Relaxed surfaces of TaCu2LiS4 (P-42m)

Miller indices refer to the conventional cell with roughly a = 5.5 Å, c = 5.8 Å. A slab's termination, or an adsorbate's site, needn't be the most stable one. Unless it was free, the lattice is the bulk crystal's, which may come from another functional.

A (001) slab (12 Cu, 6 Li, 24 S and 6 Ta atoms), relaxed in r2SCAN+rVV10:
48
Lattice="7.7112 0 0 0 7.7112 0 0 0 32.7627" pbc="T T F"
Li 0 0 7.654
S 3.856 1.91 9.094
S 3.856 5.801 9.094
S 0 1.854 9.151
S 0 5.858 9.151
Ta 3.856 3.856 10.304
Ta 0 0 10.516
Cu 1.981 1.875 10.455
Cu 5.731 1.875 10.455
Cu 1.981 5.836 10.455
Cu 5.731 5.836 10.455
S 2.008 3.856 11.689
S 5.703 3.856 11.689
S 1.886 0 11.819
S 5.826 0 11.819
Li 3.856 3.856 13.336
Li 0 0 13.466
S 3.856 1.97 15.036
S 3.856 5.741 15.036
S 0 1.87 15.082
S 0 5.841 15.082
Ta 3.856 3.856 16.347
Ta 0 0 16.416
Cu 1.942 1.913 16.381
Cu 5.769 1.913 16.381
Cu 1.942 5.798 16.381
Cu 5.769 5.798 16.381
S 1.886 0 17.726
S 5.825 0 17.726
S 1.985 3.856 17.681
S 5.726 3.856 17.681
Li 3.856 3.856 19.297
Li 0 0 19.427
S 3.856 1.97 20.944
S 3.856 5.741 20.944
S 0 1.847 21.074
S 0 5.864 21.074
Ta 3.856 3.856 22.246
Cu 1.98 1.875 22.308
Cu 5.731 1.875 22.308
Cu 1.98 5.836 22.308
Cu 5.731 5.836 22.308
Ta 0 0 22.459
S 2.002 3.856 23.612
S 5.709 3.856 23.612
S 1.945 0 23.669
S 5.766 0 23.669
Li 3.856 3.856 25.109

A (001) slab (16 Cu, 8 Li, 32 S and 8 Ta atoms), relaxed in r2SCAN+rVV10 with the first 22 atoms held:
64
Lattice="7.7112 0 0 0 7.7112 0 0 0 38.7169" pbc="T T F"
Ta 0 0 16.381
Cu 1.928 1.928 16.381
Cu 5.783 1.928 16.381
Ta 3.856 3.856 16.381
Cu 1.928 5.783 16.381
Cu 5.783 5.783 16.381
S 1.879 0 17.703
S 5.832 0 17.703
S 1.977 3.856 17.703
S 5.734 3.856 17.703
Li 0 0 19.358
Li 3.856 3.856 19.358
S 0 1.879 21.014
S 3.856 1.977 21.014
S 3.856 5.734 21.014
S 0 5.832 21.014
Ta 0 0 22.336
Cu 1.928 1.928 22.336
Cu 5.783 1.928 22.336
Ta 3.856 3.856 22.336
Cu 1.928 5.783 22.336
Cu 5.783 5.783 22.336
Li 0 0 7.655
S 0 1.853 9.148
S 3.856 1.911 9.098
S 3.856 5.8 9.098
S 0 5.858 9.148
Ta 3.856 3.856 10.309
Ta 0 0 10.514
Cu 1.979 1.877 10.457
Cu 5.733 1.877 10.457
Cu 1.979 5.834 10.457
Cu 5.733 5.834 10.457
S 2.007 3.856 11.693
S 5.704 3.856 11.693
S 1.885 0 11.817
S 5.826 0 11.817
Li 0 0 13.45
Li 3.856 3.856 13.354
S 0 1.88 15.062
S 3.856 1.98 15.057
S 3.856 5.732 15.057
S 0 5.831 15.062
S 1.876 0 23.66
S 5.835 0 23.66
S 1.976 3.856 23.655
S 5.736 3.856 23.655
Li 3.856 3.856 25.267
Li 0 0 25.363
S 3.856 1.971 26.899
S 3.856 5.741 26.899
S 0 1.848 27.024
S 0 5.863 27.024
Ta 3.856 3.856 28.203
Cu 1.979 1.877 28.26
Cu 5.733 1.877 28.26
Cu 1.979 5.834 28.26
Cu 5.733 5.834 28.26
Ta 0 0 28.408
S 1.945 0 29.619
S 5.767 0 29.619
S 2.003 3.856 29.569
S 5.709 3.856 29.569
Li 3.856 3.856 31.062
